Relaxed crystal structures

CaCuIn2 (Cmcm), relaxed in PBE:
{"group": "Cmcm", "cell": {"a": 4.463, "b": 10.862, "c": 7.527}, "sites": [["Ca", "4c", 0, 0.067, 0.25], ["Cu", "4c", 0, 0.7842, 0.25], ["In", "8f", 0, 0.3566, 0.051]]}

CuInS2 (P-4m2), relaxed in PBE:
{"group": "P-4m2", "cell": {"a": 3.969, "c": 5.545}, "sites": [["Cu", "1a", 0, 0, 0], ["In", "1c", 0.5, 0.5, 0.5], ["S", "2g", 0, 0.5, 0.2205]]}

CuInS2 (Pna21), relaxed in PBE:
{"group": "Pna2_1", "cell": {"a": 6.838, "b": 7.877, "c": 6.488}, "sites": [["In", "4a", 0.0859, 0.1242, 0], ["Cu", "4a", 0.0834, 0.6255, 0.001], ["S", "4a", 0.0933, 0.1398, 0.389], ["S", "4a", 0.0719, 0.6108, 0.359]]}

ZrCuIn (F-43m), relaxed in PBE:
{"group": "F-43m", "cell": {"a": 6.241}, "sites": [["Zr", "4a", 0, 0, 0], ["In", "4b", 0.5, 0.5, 0.5], ["Cu", "4c", 0.25, 0.25, 0.25]]}

CuInTe2 (P-4m2), relaxed in PBE:
{"group": "P-4m2", "cell": {"a": 4.465, "c": 6.28}, "sites": [["Cu", "1a", 0, 0, 0], ["In", "1c", 0.5, 0.5, 0.5], ["Te", "2g", 0, 0.5, 0.2158]]}

CuInTe2 (Pna21), relaxed in PBE:
{"group": "Pna2_1", "cell": {"a": 7.699, "b": 8.879, "c": 7.322}, "sites": [["In", "4a", 0.083, 0.1244, 0], ["Cu", "4a", 0.0835, 0.625, 0.001], ["Te", "4a", 0.0958, 0.1429, 0.3912], ["Te", "4a", 0.0718, 0.6077, 0.3568]]}

YCuIn (P-62m), relaxed in PBE:
{"group": "P-62m", "cell": {"a": 7.544, "c": 3.893}, "sites": [["Y", "3g", 0.5914, 0, 0.5], ["In", "3f", 0.2566, 0, 0], ["Cu", "2c", "1/3", "2/3", 0], ["Cu", "1b", 0, 0, 0.5]]}

TiCuIn (F-43m), relaxed in PBE:
{"group": "F-43m", "cell": {"a": 6.055}, "sites": [["Ti", "4a", 0, 0, 0], ["In", "4b", 0.5, 0.5, 0.5], ["Cu", "4c", 0.25, 0.25, 0.25]]}
